Relaxed structures: Fm-3m NaH(100) on Pm-3m BaSnO3(100)

8 cells of NaH(100) on 5 of BaSnO3(100), with [010] along [012]; the film is strained by −3.1% and −3.1% in the plane and +1.1% along its normal. The learned potential PET-MAD placed the film on the substrate, for up to three pairs of terminations. DFT then relaxed up to 6 Å on each side of the interface, with the rest of the substrate held and the rest of the film rigid, and the same atoms of each slab alone.

The interface (25 Ba, 64 H, 64 Na, 75 O and 25 Sn atoms), relaxed in r2SCAN+rVV10:
253
Lattice="4.1233 8.2465 0 -8.2465 4.1233 0 0 0 51.84" pbc="T T F"
O -2.065 2.06 6.616
O -6.188 6.183 6.616
O -2.065 6.183 6.616
O 2.059 6.183 6.616
O -2.065 10.307 6.616
Ba -8.245 4.122 6.74
Ba -4.122 4.122 6.74
Ba 0.001 4.122 6.74
Ba -4.122 8.245 6.74
Ba 0.001 8.245 6.74
Sn -2.063 2.059 8.655
O 0 2.06 8.676
O -6.184 4.122 8.677
O -2.061 4.122 8.677
Sn -6.186 6.183 8.655
O -4.123 6.183 8.676
Sn -2.063 6.183 8.655
O 0 6.183 8.676
Sn 2.061 6.183 8.655
O -6.184 8.245 8.677
O -2.061 8.245 8.677
O 2.062 8.245 8.677
O -4.123 10.307 8.676
Sn -2.063 10.306 8.655
O 0 10.307 8.676
O -2.063 2.062 10.726
O -6.186 6.185 10.726
O -2.063 6.185 10.726
O 2.061 6.185 10.726
O -2.063 10.309 10.726
Ba -4.126 4.12 10.755
Ba -0.003 4.12 10.755
Ba -4.126 8.244 10.755
Ba -0.002 8.244 10.755
Ba 4.121 8.244 10.755
O -4.123 2.062 12.789
Sn -2.062 2.062 12.789
O 0 2.062 12.789
O -6.185 4.123 12.789
O -2.062 4.123 12.789
O 2.062 4.123 12.789
Sn -6.185 6.185 12.789
O -4.123 6.185 12.789
Sn -2.062 6.185 12.789
O 0 6.185 12.789
Sn 2.062 6.185 12.789
O -2.062 8.247 12.789
O 2.062 8.246 12.789
O -4.123 10.308 12.789
Sn -2.062 10.308 12.789
Ba 0 0 14.851
O -2.062 2.062 14.851
Ba -4.123 4.123 14.851
Ba 0 4.123 14.851
O -6.185 6.185 14.851
O -2.062 6.185 14.851
O 2.062 6.185 14.851
Ba -4.123 8.246 14.851
Ba 0 8.246 14.851
O -2.062 10.308 14.851
O -4.123 2.062 16.912
Sn -2.062 2.062 16.912
O 0 2.062 16.912
O -6.185 4.123 16.912
O -2.062 4.123 16.912
O 2.062 4.123 16.912
Sn -6.185 6.185 16.912
O -4.123 6.185 16.912
Sn -2.062 6.185 16.912
O 0 6.185 16.912
Sn 2.062 6.185 16.912
O -2.062 8.247 16.912
O 2.062 8.246 16.912
O -4.123 10.308 16.912
Sn -2.062 10.308 16.912
Ba 0 0 18.974
O -2.062 2.062 18.974
Ba -4.123 4.123 18.974
Ba 0 4.123 18.974
O -6.185 6.185 18.974
O -2.062 6.185 18.974
O 2.062 6.185 18.974
Ba -4.123 8.246 18.974
Ba 0 8.246 18.974
O -2.062 10.308 18.974
O -4.123 2.062 21.019
Sn -2.061 2.069 21.038
O 0.005 2.061 21.046
O -6.186 4.118 21.046
O -2.053 4.123 21.007
O 2.061 4.123 21.019
Sn -6.178 6.184 21.038
O -4.124 6.177 21.006
Sn -2.062 6.185 20.993
O 0 6.193 21.007
Sn 2.054 6.186 21.038
O -2.07 8.247 21.007
O 2.062 8.252 21.046
O -4.129 10.309 21.045
Sn -2.063 10.301 21.037
O -2.064 6.185 23.006
Ba 0 0 23.093
O -2.097 2.108 23.102
Ba -4.152 4.101 23.071
Ba 0.022 4.095 23.07
O -6.138 6.22 23.102
O 2.016 6.15 23.102
Ba -4.146 8.276 23.072
Ba 0.029 8.269 23.072
O -2.028 10.262 23.101
Sn -2.063 6.186 24.981
O -0.019 2.068 25.078
O -6.179 4.142 25.08
O 2.055 8.228 25.08
O -4.105 10.302 25.082
Sn -2.076 2.054 25.188
O 2.061 4.124 25.171
O -2.093 4.179 25.198
Sn -6.193 6.199 25.187
O -4.069 6.216 25.2
O -0.055 6.155 25.195
Sn 2.069 6.171 25.187
O -2.032 8.193 25.197
Sn -2.049 10.316 25.186
O -0.001 10.308 25.171
Na 0 0.001 26.477
Na -0.116 4.085 26.508
Na -4.164 4.237 26.512
Na 0.041 8.127 26.516
Na -4.006 8.289 26.52
H -2.026 1.99 26.98
H -6.264 6.147 26.981
H 2.131 6.22 26.98
H -2.099 10.384 26.981
H -3.459 4.132 28.512
H -0.035 4.798 28.506
H -4.113 7.543 28.508
H -0.713 8.209 28.502
Na 2.046 4.091 28.706
Na -2.081 6.169 28.709
Na -0.05 10.302 28.706
Na -3.142 4.123 30.936
H 2.039 4.105 30.938
Na -0.038 5.113 30.933
H -2.085 6.169 30.949
Na -4.13 7.225 30.938
Na -1.03 8.215 30.936
H 4.097 8.231 30.918
H -0.029 10.294 30.938
Na 0.976 2.023 31.13
H -1.073 3.024 31.136
H -5.233 5.155 31.136
Na 3.094 6.192 31.125
H 1.058 7.184 31.137
Na 2.057 9.234 31.123
H -3.101 9.316 31.136
Na -2.112 11.353 31.132
H 1.005 2.046 33.482
Na -1.056 3.077 33.482
H -3.118 4.108 33.482
Na 2.036 4.108 33.482
Na -5.18 5.139 33.482
H -0.026 5.139 33.482
Na -2.087 6.169 33.482
H 3.067 6.169 33.482
H -4.149 7.2 33.482
Na 1.005 7.2 33.482
H -1.056 8.231 33.482
Na 4.098 8.231 33.482
Na -3.118 9.262 33.482
H 2.036 9.262 33.482
Na -0.026 10.293 33.482
H -2.087 11.323 33.482
Na 1.005 2.046 35.889
H -1.056 3.077 35.889
Na -3.118 4.108 35.889
H 2.036 4.108 35.889
H -5.18 5.139 35.889
Na -0.026 5.139 35.889
H -2.087 6.169 35.889
Na 3.067 6.169 35.889
Na -4.149 7.2 35.889
H 1.005 7.2 35.889
Na -1.056 8.231 35.889
H 4.098 8.231 35.889
H -3.118 9.262 35.889
Na 2.036 9.262 35.889
H -0.026 10.293 35.889
Na -2.087 11.323 35.889
H 1.005 2.046 38.295
Na -1.056 3.077 38.295
H -3.118 4.108 38.295
Na 2.036 4.108 38.295
Na -5.18 5.139 38.295
H -0.026 5.139 38.295
Na -2.087 6.169 38.295
H 3.067 6.169 38.295
H -4.149 7.2 38.295
Na 1.005 7.2 38.295
H -1.056 8.231 38.295
Na 4.098 8.231 38.295
Na -3.118 9.262 38.295
H 2.036 9.262 38.295
Na -0.026 10.293 38.295
H -2.087 11.323 38.295
Na 1.005 2.046 40.701
H -1.056 3.077 40.701
Na -3.118 4.108 40.701
H 2.036 4.108 40.701
H -5.18 5.139 40.701
Na -0.026 5.139 40.701
H -2.087 6.169 40.701
Na 3.067 6.169 40.701
Na -4.149 7.2 40.701
H 1.005 7.2 40.701
Na -1.056 8.231 40.701
H 4.098 8.231 40.701
H -3.118 9.262 40.701
Na 2.036 9.262 40.701
H -0.026 10.293 40.701
Na -2.087 11.323 40.701
H 1.011 2.055 43.09
Na -1.048 3.084 43.098
H -3.112 4.116 43.09
Na 2.045 4.115 43.098
Na -5.171 5.145 43.098
H -0.02 5.147 43.09
Na -2.079 6.176 43.098
H 3.073 6.178 43.09
H -4.143 7.209 43.09
Na 1.014 7.207 43.098
H -1.051 8.239 43.09
Na 4.106 8.238 43.098
Na -3.11 9.269 43.098
H 2.042 9.27 43.09
Na -0.017 10.3 43.098
H -2.081 11.332 43.09
Na 1.006 2.048 45.494
H -1.06 3.081 45.509
Na -3.117 4.11 45.494
H 2.032 4.112 45.509
H -5.184 5.142 45.509
Na -0.025 5.14 45.494
H -2.091 6.173 45.509
Na 3.068 6.171 45.494
Na -4.148 7.202 45.494
H 1.001 7.204 45.509
Na -1.055 8.233 45.494
H 4.094 8.235 45.509
H -3.122 9.266 45.509
Na 2.037 9.264 45.494
H -0.03 10.296 45.509
Na -2.086 11.325 45.494

The strained slab of Fm-3m NaH(100) alone (64 H and 64 Na atoms), relaxed in r2SCAN+rVV10:
128
Lattice="4.1233 8.2465 0 -8.2465 4.1233 0 0 0 30.24" pbc="T T F"
H 0.999 2.049 6.708
Na -1.058 3.076 6.721
H -3.127 4.111 6.71
Na 2.038 4.109 6.721
Na -5.18 5.14 6.723
H -0.035 5.14 6.713
Na -2.09 6.171 6.716
H 3.058 6.172 6.716
H -4.155 7.203 6.71
Na 1.001 7.202 6.724
H -1.062 8.233 6.714
Na 4.095 8.229 6.722
Na -3.117 9.262 6.742
H 2.027 9.265 6.705
Na -0.028 10.293 6.726
H -2.095 11.325 6.717
Na 1 2.048 9.123
H -1.066 3.077 9.127
Na -3.12 4.109 9.125
H 2.026 4.109 9.128
H -5.189 5.141 9.128
Na -0.034 5.138 9.121
H -2.096 6.171 9.128
Na 3.06 6.171 9.123
Na -4.16 7.2 9.126
H 0.997 7.203 9.129
Na -1.063 8.23 9.125
H 4.088 8.233 9.126
H -3.13 9.265 9.124
Na 2.031 9.261 9.122
H -0.035 10.295 9.128
Na -2.092 11.326 9.125
H 0.998 2.044 11.508
Na -1.064 3.075 11.508
H -3.125 4.106 11.508
Na 2.029 4.106 11.508
Na -5.187 5.137 11.508
H -0.033 5.137 11.508
Na -2.094 6.168 11.508
H 3.06 6.168 11.508
H -4.156 7.198 11.508
Na 0.998 7.198 11.508
H -1.063 8.229 11.508
Na 4.091 8.229 11.508
Na -3.125 9.26 11.508
H 2.029 9.26 11.508
Na -0.033 10.291 11.508
H -2.094 11.322 11.508
Na 0.998 2.044 13.914
H -1.064 3.075 13.914
Na -3.125 4.106 13.914
H 2.029 4.106 13.914
H -5.187 5.137 13.914
Na -0.033 5.137 13.914
H -2.094 6.168 13.914
Na 3.06 6.168 13.914
Na -4.156 7.198 13.914
H 0.998 7.198 13.914
Na -1.063 8.229 13.914
H 4.091 8.229 13.914
H -3.125 9.26 13.914
Na 2.029 9.26 13.914
H -0.033 10.291 13.914
Na -2.094 11.322 13.914
H 0.998 2.044 16.321
Na -1.064 3.075 16.321
H -3.125 4.106 16.321
Na 2.029 4.106 16.321
Na -5.187 5.137 16.321
H -0.033 5.137 16.321
Na -2.094 6.168 16.321
H 3.06 6.168 16.321
H -4.156 7.198 16.321
Na 0.998 7.198 16.321
H -1.063 8.229 16.321
Na 4.091 8.229 16.321
Na -3.125 9.26 16.321
H 2.029 9.26 16.321
Na -0.033 10.291 16.321
H -2.094 11.322 16.321
Na 0.998 2.044 18.727
H -1.064 3.075 18.727
Na -3.125 4.106 18.727
H 2.029 4.106 18.727
H -5.187 5.137 18.727
Na -0.033 5.137 18.727
H -2.094 6.168 18.727
Na 3.06 6.168 18.727
Na -4.156 7.198 18.727
H 0.998 7.198 18.727
Na -1.063 8.229 18.727
H 4.091 8.229 18.727
H -3.125 9.26 18.727
Na 2.029 9.26 18.727
H -0.033 10.291 18.727
Na -2.094 11.322 18.727
H 1.004 2.053 21.116
Na -1.055 3.082 21.124
H -3.119 4.114 21.116
Na 2.038 4.113 21.124
Na -5.178 5.144 21.124
H -0.027 5.145 21.116
Na -2.086 6.175 21.124
H 3.066 6.176 21.116
H -4.15 7.207 21.116
Na 1.007 7.205 21.124
H -1.058 8.238 21.116
Na 4.099 8.236 21.124
Na -3.117 9.267 21.124
H 2.035 9.269 21.116
Na -0.024 10.298 21.124
H -2.088 11.33 21.116
Na 0.999 2.046 23.52
H -1.067 3.079 23.535
Na -3.124 4.108 23.52
H 2.025 4.11 23.535
H -5.191 5.141 23.535
Na -0.032 5.139 23.52
H -2.098 6.171 23.535
Na 3.061 6.17 23.52
Na -4.155 7.2 23.52
H 0.994 7.202 23.535
Na -1.062 8.231 23.52
H 4.087 8.233 23.535
H -3.129 9.264 23.535
Na 2.03 9.262 23.52
H -0.037 10.295 23.535
Na -2.093 11.324 23.52

The interface (25 Ba, 64 H, 64 Na, 75 O and 25 Sn atoms), relaxed in r2SCAN+rVV10:
253
Lattice="4.1233 8.2465 0 -8.2465 4.1233 0 0 0 51.2" pbc="T T F"
O -0.001 2.059 6.534
O -6.182 4.122 6.534
O -2.059 4.122 6.534
O -4.124 6.182 6.534
O -0.001 6.182 6.534
O -6.182 8.245 6.534
O -2.059 8.245 6.534
O 2.064 8.245 6.534
O -4.124 10.306 6.534
O -0.001 10.306 6.534
Sn -2.063 2.06 6.552
Sn -6.187 6.184 6.552
Sn -2.063 6.184 6.552
Sn 2.06 6.184 6.552
Sn -2.063 10.307 6.552
Ba -4.125 4.12 8.525
Ba -0.002 4.12 8.525
Ba -4.125 8.243 8.525
Ba -0.002 8.243 8.525
Ba 4.122 8.243 8.525
O -2.062 2.061 8.579
O -6.185 6.184 8.579
O -2.062 6.184 8.579
O 2.062 6.184 8.579
O -2.062 10.307 8.579
O -4.123 2.061 10.635
Sn -2.061 2.06 10.64
O 0.001 2.061 10.635
O -6.183 4.122 10.635
O -2.059 4.122 10.635
Sn -6.184 6.183 10.64
O -4.123 6.184 10.635
Sn -2.061 6.183 10.64
O 0.001 6.184 10.635
Sn 2.062 6.183 10.64
O -6.183 8.245 10.635
O -2.059 8.245 10.635
O 2.064 8.245 10.635
O -4.122 10.308 10.635
Sn -2.061 10.306 10.64
Ba 0 0 12.695
O -2.062 2.062 12.695
Ba -4.123 4.123 12.695
Ba 0 4.123 12.695
O -6.185 6.185 12.695
O -2.062 6.185 12.695
O 2.062 6.185 12.695
Ba -4.123 8.246 12.695
Ba 0 8.246 12.695
O -2.062 10.308 12.695
O -4.123 2.062 14.757
Sn -2.062 2.062 14.757
O 0 2.062 14.757
O -6.185 4.123 14.757
O -2.062 4.123 14.757
O 2.062 4.123 14.757
Sn -6.185 6.185 14.757
O -4.123 6.185 14.757
Sn -2.062 6.185 14.757
O 0 6.185 14.757
Sn 2.062 6.185 14.757
O -2.062 8.247 14.757
O 2.062 8.246 14.757
O -4.123 10.308 14.757
Sn -2.062 10.308 14.757
Ba 0 0 16.818
O -2.062 2.062 16.818
Ba -4.123 4.123 16.818
Ba 0 4.123 16.818
O -6.185 6.185 16.818
O -2.062 6.185 16.818
O 2.062 6.185 16.818
Ba -4.123 8.246 16.818
Ba 0 8.246 16.818
O -2.062 10.308 16.818
O -4.123 2.062 18.88
Sn -2.062 2.062 18.88
O 0 2.062 18.88
O -6.185 4.123 18.88
O -2.062 4.123 18.88
O 2.062 4.123 18.88
Sn -6.185 6.185 18.88
O -4.123 6.185 18.88
Sn -2.062 6.185 18.88
O 0 6.185 18.88
Sn 2.062 6.185 18.88
O -2.062 8.247 18.88
O 2.062 8.246 18.88
O -4.123 10.308 18.88
Sn -2.062 10.308 18.88
O -2.067 2.047 20.936
Ba -8.245 4.123 20.921
Ba -4.123 4.121 20.92
Ba -0.001 4.123 20.902
O -6.17 6.179 20.936
O -2.076 6.191 20.936
O 2.067 6.199 20.936
Ba -4.123 8.248 20.92
Ba -0.003 8.246 20.92
O -2.061 10.307 20.949
O 0.009 2.045 22.944
O -2.078 4.113 22.946
O -0.009 6.201 22.946
O -6.169 8.256 22.946
Sn -2.056 2.051 23.012
O -6.174 4.132 23.003
Sn -6.175 6.191 23.011
O -4.123 6.185 23.005
Sn -2.071 6.179 23.012
Sn 2.056 6.194 23.011
O -2.072 8.237 23.007
O 2.062 8.246 23.005
O -4.132 10.318 23.005
Sn -2.061 10.308 23.023
O 0.009 10.296 23.005
Ba -0.001 4.122 24.798
Ba -8.216 4.141 24.935
Ba -4.106 4.095 24.936
Ba -0.029 8.227 24.936
Ba -4.144 8.276 24.936
O -2.062 10.31 25.05
O -1.986 2.084 25.059
O -2.038 6.109 25.06
O 1.987 6.16 25.059
O -6.209 6.257 25.059
Na -1.342 2.093 27.387
Na -2.021 5.447 27.388
Na 1.333 6.131 27.386
Na -6.23 6.897 27.387
H -0.005 4.111 27.556
H -3.273 3.22 27.749
H -7.366 4.964 27.742
H -4.127 6.164 27.749
H -4.986 9.114 27.743
H -0.889 7.374 27.75
H 2.056 8.234 27.752
Na -5.284 4.08 28.123
Na -2.976 8.25 28.126
Na -0.027 9.382 28.131
Na -4.108 11.201 28.126
H -2.07 10.288 28.247
Na -0.006 4.104 30.054
H -1.077 2.06 30.229
H -2.05 5.175 30.229
H 1.066 6.148 30.229
H -6.208 7.154 30.226
Na -3.048 3.147 30.294
Na -7.295 5.184 30.295
Na -4.129 6.163 30.274
Na -0.963 7.145 30.295
Na 2.055 8.226 30.277
Na -5.211 9.183 30.295
H -5.177 4.129 30.362
H -3.083 8.2 30.363
H 0.02 9.274 30.366
H -4.156 11.303 30.363
Na -2.069 10.287 30.461
Na -1.038 2.04 32.719
H -3.099 3.071 32.719
Na -5.161 4.101 32.719
H -0.007 4.101 32.719
H -7.223 5.132 32.719
Na -2.068 5.132 32.719
H -4.13 6.163 32.719
Na 1.024 6.163 32.719
Na -6.192 7.194 32.719
H -1.038 7.194 32.719
Na -3.099 8.225 32.719
H 2.055 8.225 32.719
H -5.161 9.255 32.719
Na -0.007 9.255 32.719
H -2.068 10.286 32.719
Na -4.13 11.317 32.719
H -1.038 2.04 35.125
Na -3.099 3.071 35.125
H -5.161 4.101 35.125
Na -0.007 4.101 35.125
Na -7.223 5.132 35.125
H -2.068 5.132 35.125
Na -4.13 6.163 35.125
H 1.024 6.163 35.125
H -6.192 7.194 35.125
Na -1.038 7.194 35.125
H -3.099 8.225 35.125
Na 2.055 8.225 35.125
Na -5.161 9.255 35.125
H -0.007 9.255 35.125
Na -2.068 10.286 35.125
H -4.13 11.317 35.125
Na -1.038 2.04 37.532
H -3.099 3.071 37.532
Na -5.161 4.101 37.532
H -0.007 4.101 37.532
H -7.223 5.132 37.532
Na -2.068 5.132 37.532
H -4.13 6.163 37.532
Na 1.024 6.163 37.532
Na -6.192 7.194 37.532
H -1.038 7.194 37.532
Na -3.099 8.225 37.532
H 2.055 8.225 37.532
H -5.161 9.255 37.532
Na -0.007 9.255 37.532
H -2.068 10.286 37.532
Na -4.13 11.317 37.532
H -1.038 2.04 39.938
Na -3.099 3.071 39.938
H -5.161 4.101 39.938
Na -0.007 4.101 39.938
Na -7.223 5.132 39.938
H -2.068 5.132 39.938
Na -4.13 6.163 39.938
H 1.024 6.163 39.938
H -6.192 7.194 39.938
Na -1.038 7.194 39.938
H -3.099 8.225 39.938
Na 2.055 8.225 39.938
Na -5.161 9.255 39.938
H -0.007 9.255 39.938
Na -2.068 10.286 39.938
H -4.13 11.317 39.938
Na -1.029 2.047 42.335
H -3.093 3.079 42.327
Na -5.152 4.108 42.335
H -0.001 4.11 42.327
H -7.217 5.141 42.327
Na -2.06 5.139 42.335
H -4.124 6.171 42.327
Na 1.032 6.17 42.335
Na -6.183 7.201 42.335
H -1.032 7.202 42.327
Na -3.091 8.232 42.335
H 2.061 8.233 42.327
H -5.155 9.264 42.327
Na 0.002 9.262 42.335
H -2.063 10.295 42.327
Na -4.122 11.324 42.335
H -1.042 2.044 44.746
Na -3.098 3.072 44.731
H -5.165 4.105 44.746
Na -0.006 4.103 44.731
Na -7.221 5.134 44.731
H -2.072 5.136 44.746
Na -4.129 6.165 44.731
H 1.02 6.167 44.746
H -6.196 7.198 44.746
Na -1.036 7.196 44.731
H -3.103 8.229 44.746
Na 2.056 8.226 44.731
Na -5.16 9.257 44.731
H -0.011 9.259 44.746
Na -2.067 10.288 44.731
H -4.134 11.321 44.746
